Relaxed structures from a DFT study of BH2N(C(CH3)(NCH3))(CH3) adsorbed on Rh(111)

They can include metastable forms and reference structures, such as a clean host or a free molecule. Learned potentials proposed many of the starting structures, and made any amorphous part.

A slab (BC4H11N2Rh64), relaxed in rev-vdW-DF2 with the first 32 atoms held:
82
Lattice="10.7803 0 0 -5.3901 9.336 0 0 0 25" pbc="T T F"
Rh 0 1.556 6
Rh 2.695 1.556 6
Rh 5.39 1.556 6
Rh 8.085 1.556 6
Rh -1.347 3.89 6
Rh 1.347 3.89 6
Rh 4.043 3.89 6
Rh 6.738 3.89 6
Rh -2.695 6.224 6
Rh 0 6.224 6
Rh 2.695 6.224 6
Rh 5.39 6.224 6
Rh -4.043 8.558 6
Rh -1.348 8.558 6
Rh 1.348 8.558 6
Rh 4.043 8.558 6
Rh 1.347 0.778 8.2
Rh 4.043 0.778 8.2
Rh 6.738 0.778 8.2
Rh 9.433 0.778 8.2
Rh 0 3.112 8.2
Rh 2.695 3.112 8.2
Rh 5.39 3.112 8.2
Rh 8.085 3.112 8.2
Rh -1.347 5.446 8.2
Rh 1.347 5.446 8.2
Rh 4.043 5.446 8.2
Rh 6.738 5.446 8.2
Rh -2.695 7.78 8.2
Rh 0 7.78 8.2
Rh 2.695 7.78 8.2
Rh 5.39 7.78 8.2
Rh -0.001 0.005 10.353
Rh 2.68 0.01 10.399
Rh 5.381 0.002 10.366
Rh -1.338 2.33 10.37
Rh 1.344 2.333 10.377
Rh 4.014 2.323 10.39
Rh 6.731 2.332 10.352
Rh -0.003 4.67 10.358
Rh 2.689 4.675 10.358
Rh 5.38 4.677 10.358
Rh 8.077 4.674 10.359
Rh -4.05 7.015 10.37
Rh -1.357 7.01 10.361
Rh 1.345 7.008 10.363
Rh 4.041 7.019 10.382
Rh 2.706 9.333 10.385
Rh 5.388 1.562 12.519
Rh 8.043 1.587 12.516
Rh -1.37 3.917 12.526
Rh 1.338 3.928 12.518
Rh 4.033 3.906 12.515
Rh 6.725 3.894 12.522
Rh -2.691 6.207 12.529
Rh -0.005 6.232 12.529
Rh 2.682 6.227 12.53
Rh 5.385 6.189 12.522
Rh -1.321 8.546 12.53
Rh 1.334 8.562 12.535
Rh -0.029 1.639 12.571
Rh -3.992 8.522 12.601
Rh 4.015 8.559 12.63
Rh 2.684 1.56 12.674
B 0.081 -0.001 14.013
H -4.206 8.513 14.286
H 4.352 8.601 14.328
N 2.467 1.62 14.744
N 0.147 1.219 14.908
H 4.534 1.341 14.89
H 8.839 1.174 15.062
C 1.354 1.697 15.43
C 3.737 1.866 15.441
H 3.986 2.941 15.439
C 9.686 1.594 15.619
H -1.216 2.685 15.638
H 3.724 1.477 16.47
H 9.676 1.188 16.644
C 1.296 2.319 16.798
H 0.531 3.108 16.81
H 2.246 2.781 17.073
H 1.018 1.584 17.57

A slab (BC4H11N2Rh64), relaxed in rev-vdW-DF2 with the first 32 atoms held:
82
Lattice="10.7803 0 0 -5.3901 9.336 0 0 0 25" pbc="T T F"
Rh 0 1.556 6
Rh 2.695 1.556 6
Rh 5.39 1.556 6
Rh 8.085 1.556 6
Rh -1.347 3.89 6
Rh 1.347 3.89 6
Rh 4.043 3.89 6
Rh 6.738 3.89 6
Rh -2.695 6.224 6
Rh 0 6.224 6
Rh 2.695 6.224 6
Rh 5.39 6.224 6
Rh -4.043 8.558 6
Rh -1.348 8.558 6
Rh 1.348 8.558 6
Rh 4.043 8.558 6
Rh 1.347 0.778 8.2
Rh 4.043 0.778 8.2
Rh 6.738 0.778 8.2
Rh 9.433 0.778 8.2
Rh 0 3.112 8.2
Rh 2.695 3.112 8.2
Rh 5.39 3.112 8.2
Rh 8.085 3.112 8.2
Rh -1.347 5.446 8.2
Rh 1.347 5.446 8.2
Rh 4.043 5.446 8.2
Rh 6.738 5.446 8.2
Rh -2.695 7.78 8.2
Rh 0 7.78 8.2
Rh 2.695 7.78 8.2
Rh 5.39 7.78 8.2
Rh 4.042 2.332 10.347
Rh -1.356 7.008 10.349
Rh -0.002 0.002 10.359
Rh 2.692 0.015 10.382
Rh 5.391 0.01 10.359
Rh 8.082 0.006 10.368
Rh 1.354 2.33 10.379
Rh 9.422 2.337 10.366
Rh 6.728 2.365 10.426
Rh -0.003 4.663 10.354
Rh 2.708 4.659 10.373
Rh 5.387 4.669 10.367
Rh 8.07 4.662 10.363
Rh 1.357 7.003 10.354
Rh 4.064 6.992 10.401
Rh 6.724 7.003 10.367
Rh 8.112 1.549 12.545
Rh -0.023 1.557 12.536
Rh -1.352 3.885 12.533
Rh 1.293 3.913 12.519
Rh 3.984 3.929 12.54
Rh -2.655 6.246 12.477
Rh -0.004 6.225 12.515
Rh 2.658 6.242 12.527
Rh -1.349 8.521 12.511
Rh 1.352 8.536 12.529
Rh -4.061 8.57 12.518
Rh 4.043 8.559 12.537
Rh 2.645 1.543 12.629
Rh 5.434 1.496 12.586
Rh 5.355 6.229 12.647
Rh 6.727 3.887 12.762
B 4.111 2.281 14.036
H 5.141 1.376 14.258
N 6.17 5.278 14.347
H 2.977 1.724 14.411
N 4.424 3.63 14.601
C 5.854 3.961 14.68
H -3.468 6.984 14.817
C 7.067 6.008 15.261
H 2.521 4.066 15.377
H 3.693 5.41 15.479
H -2.778 5.465 15.465
C 3.568 4.322 15.582
H 7.668 3.35 15.699
H 6.319 2.209 15.827
C 6.58 3.274 15.815
H 6.534 6.181 16.213
H 3.833 4.005 16.605
H 6.297 3.713 16.79

A slab (BC4H11N2Rh64), relaxed in rev-vdW-DF2 with the first 32 atoms held:
82
Lattice="10.7803 0 0 -5.3901 9.336 0 0 0 25" pbc="T T F"
Rh 0 1.556 6
Rh 2.695 1.556 6
Rh 5.39 1.556 6
Rh 8.085 1.556 6
Rh -1.347 3.89 6
Rh 1.347 3.89 6
Rh 4.043 3.89 6
Rh 6.738 3.89 6
Rh -2.695 6.224 6
Rh 0 6.224 6
Rh 2.695 6.224 6
Rh 5.39 6.224 6
Rh -4.043 8.558 6
Rh -1.348 8.558 6
Rh 1.348 8.558 6
Rh 4.043 8.558 6
Rh 1.347 0.778 8.2
Rh 4.043 0.778 8.2
Rh 6.738 0.778 8.2
Rh 9.433 0.778 8.2
Rh 0 3.112 8.2
Rh 2.695 3.112 8.2
Rh 5.39 3.112 8.2
Rh 8.085 3.112 8.2
Rh -1.347 5.446 8.2
Rh 1.347 5.446 8.2
Rh 4.043 5.446 8.2
Rh 6.738 5.446 8.2
Rh -2.695 7.78 8.2
Rh 0 7.78 8.2
Rh 2.695 7.78 8.2
Rh 5.39 7.78 8.2
Rh 2.681 0.006 10.362
Rh 5.388 0.007 10.359
Rh 1.342 2.336 10.358
Rh 6.729 2.338 10.362
Rh 9.427 2.331 10.358
Rh 4.037 2.358 10.391
Rh -0.005 4.671 10.357
Rh 2.69 4.677 10.372
Rh 5.382 4.674 10.367
Rh 8.073 4.673 10.361
Rh -1.358 7.008 10.358
Rh 1.351 7.002 10.365
Rh 4.037 7.005 10.381
Rh 6.719 7.002 10.377
Rh 2.702 9.329 10.384
Rh 5.368 9.325 10.389
Rh -0.004 1.561 12.516
Rh 2.685 1.559 12.53
Rh 5.382 1.55 12.532
Rh 8.073 1.563 12.519
Rh -1.348 3.892 12.524
Rh 1.31 3.878 12.514
Rh 6.777 3.864 12.522
Rh -2.678 6.228 12.528
Rh -0.025 6.228 12.522
Rh -4.021 8.566 12.522
Rh -1.357 8.568 12.527
Rh 1.306 8.575 12.52
Rh 4.045 3.864 12.635
Rh 5.455 6.227 12.609
Rh 2.626 6.257 12.591
Rh 4.03 8.554 12.662
B 4.086 5.507 14.053
H 5.309 6.046 14.321
H 4.137 4.202 14.363
N 3.869 8.398 14.733
H -0.221 0.691 14.891
N 3.003 6.206 14.86
H 1.967 4.391 15.003
C 9.7 0.273 15.438
H 8.903 1.037 15.441
C 3.22 7.485 15.406
C 2.039 5.333 15.565
H 1.041 5.791 15.58
H 10.025 0.055 16.467
H 2.378 5.11 16.589
H 1.581 7.504 16.777
C 2.655 7.736 16.776
H 2.766 8.78 17.074
H 3.129 7.094 17.535

A slab (BC4H11N2Rh64), relaxed in rev-vdW-DF2 with the first 32 atoms held:
82
Lattice="10.7803 0 0 -5.3901 9.336 0 0 0 25" pbc="T T F"
Rh 0 1.556 6
Rh 2.695 1.556 6
Rh 5.39 1.556 6
Rh 8.085 1.556 6
Rh -1.347 3.89 6
Rh 1.347 3.89 6
Rh 4.043 3.89 6
Rh 6.738 3.89 6
Rh -2.695 6.224 6
Rh 0 6.224 6
Rh 2.695 6.224 6
Rh 5.39 6.224 6
Rh -4.043 8.558 6
Rh -1.348 8.558 6
Rh 1.348 8.558 6
Rh 4.043 8.558 6
Rh 1.347 0.778 8.2
Rh 4.043 0.778 8.2
Rh 6.738 0.778 8.2
Rh 9.433 0.778 8.2
Rh 0 3.112 8.2
Rh 2.695 3.112 8.2
Rh 5.39 3.112 8.2
Rh 8.085 3.112 8.2
Rh -1.347 5.446 8.2
Rh 1.347 5.446 8.2
Rh 4.043 5.446 8.2
Rh 6.738 5.446 8.2
Rh -2.695 7.78 8.2
Rh 0 7.78 8.2
Rh 2.695 7.78 8.2
Rh 5.39 7.78 8.2
Rh 8.074 4.669 10.345
Rh 4.044 7.005 10.346
Rh -0.002 0.012 10.367
Rh 2.688 0.003 10.359
Rh 5.384 0.008 10.364
Rh 8.079 0.015 10.365
Rh 1.319 2.321 10.399
Rh 4.039 2.334 10.369
Rh 6.762 2.328 10.431
Rh 9.423 2.336 10.364
Rh -0.022 4.662 10.377
Rh 2.683 4.662 10.354
Rh 5.391 4.662 10.358
Rh -4.039 6.998 10.381
Rh -1.365 6.998 10.384
Rh 1.336 7.011 10.355
Rh 5.357 1.542 12.543
Rh 2.679 1.556 12.537
Rh -1.301 3.915 12.544
Rh 1.365 3.906 12.52
Rh 4.007 3.899 12.529
Rh 2.68 6.23 12.517
Rh 5.338 6.248 12.511
Rh 0.029 6.254 12.522
Rh 4.029 8.515 12.478
Rh -4.039 8.567 12.524
Rh -1.351 8.575 12.533
Rh 1.328 8.568 12.527
Rh 0.008 1.577 12.647
Rh 6.651 3.894 12.59
Rh -2.699 6.273 12.627
Rh 8.076 1.569 12.767
B 7.989 4.64 14.041
H 6.686 4.202 14.262
N 9.552 1.357 14.353
H -2.713 5.898 14.415
N -1.781 3.692 14.603
C 8.569 2.289 14.684
H 5.083 8.861 14.837
C 9.733 0.215 15.268
H -0.452 5.121 15.38
H 0.13 3.436 15.474
H 3.409 9 15.451
C -0.751 4.085 15.582
H 7.139 1.022 15.709
C 7.611 2.006 15.819
H 6.814 2.76 15.823
H 10.125 0.593 16.229
H -1.156 4.008 16.606
H 8.13 2.042 16.794

A slab (BC4H11N2Rh64), relaxed in rev-vdW-DF2 with the first 32 atoms held:
82
Lattice="10.7803 0 0 -5.3901 9.336 0 0 0 25" pbc="T T F"
Rh 0 1.556 6
Rh 2.695 1.556 6
Rh 5.39 1.556 6
Rh 8.085 1.556 6
Rh -1.347 3.89 6
Rh 1.347 3.89 6
Rh 4.043 3.89 6
Rh 6.738 3.89 6
Rh -2.695 6.224 6
Rh 0 6.224 6
Rh 2.695 6.224 6
Rh 5.39 6.224 6
Rh -4.043 8.558 6
Rh -1.348 8.558 6
Rh 1.348 8.558 6
Rh 4.043 8.558 6
Rh 1.347 0.778 8.2
Rh 4.043 0.778 8.2
Rh 6.738 0.778 8.2
Rh 9.433 0.778 8.2
Rh 0 3.112 8.2
Rh 2.695 3.112 8.2
Rh 5.39 3.112 8.2
Rh 8.085 3.112 8.2
Rh -1.347 5.446 8.2
Rh 1.347 5.446 8.2
Rh 4.043 5.446 8.2
Rh 6.738 5.446 8.2
Rh -2.695 7.78 8.2
Rh 0 7.78 8.2
Rh 2.695 7.78 8.2
Rh 5.39 7.78 8.2
Rh 4.031 2.329 10.345
Rh 2.691 0.006 10.361
Rh 5.383 0.003 10.365
Rh 8.081 0.002 10.361
Rh 10.775 0.005 10.362
Rh 1.34 2.346 10.362
Rh 6.718 2.33 10.387
Rh 9.425 2.345 10.36
Rh -2.7 4.676 10.367
Rh 0.003 4.674 10.383
Rh 2.689 4.664 10.369
Rh 5.359 4.652 10.399
Rh -1.347 7.036 10.408
Rh 1.35 6.994 10.374
Rh 4.033 6.992 10.371
Rh 6.732 7.002 10.364
Rh -0.035 1.546 12.52
Rh 2.625 1.548 12.527
Rh 8.099 1.555 12.528
Rh -1.367 3.905 12.534
Rh 6.756 3.893 12.528
Rh -0.021 6.249 12.537
Rh 5.403 6.223 12.53
Rh -2.698 6.253 12.537
Rh -4.07 8.547 12.527
Rh 1.392 8.521 12.52
Rh 4.041 8.549 12.527
Rh 5.456 1.519 12.568
Rh 4.088 3.845 12.625
Rh 1.289 3.885 12.619
Rh 2.7 6.211 12.571
Rh -1.351 8.638 12.672
N 4.468 0.808 14.228
H 1.359 3.756 14.309
B 2.662 4.203 14.286
C 3.325 1.685 14.457
N 3.684 3.138 14.603
H 2.722 5.221 14.95
H 0.576 8.904 15.033
H 5.688 2.985 15.302
H 2.108 0.175 15.406
C 5.121 0.174 15.39
C 2.37 1.234 15.548
H 1.443 1.82 15.511
C 4.738 3.457 15.59
H 4.881 4.543 15.61
H -0.973 8.85 15.921
H 5.503 0.932 16.094
H 2.818 1.355 16.552
H 4.428 3.11 16.591
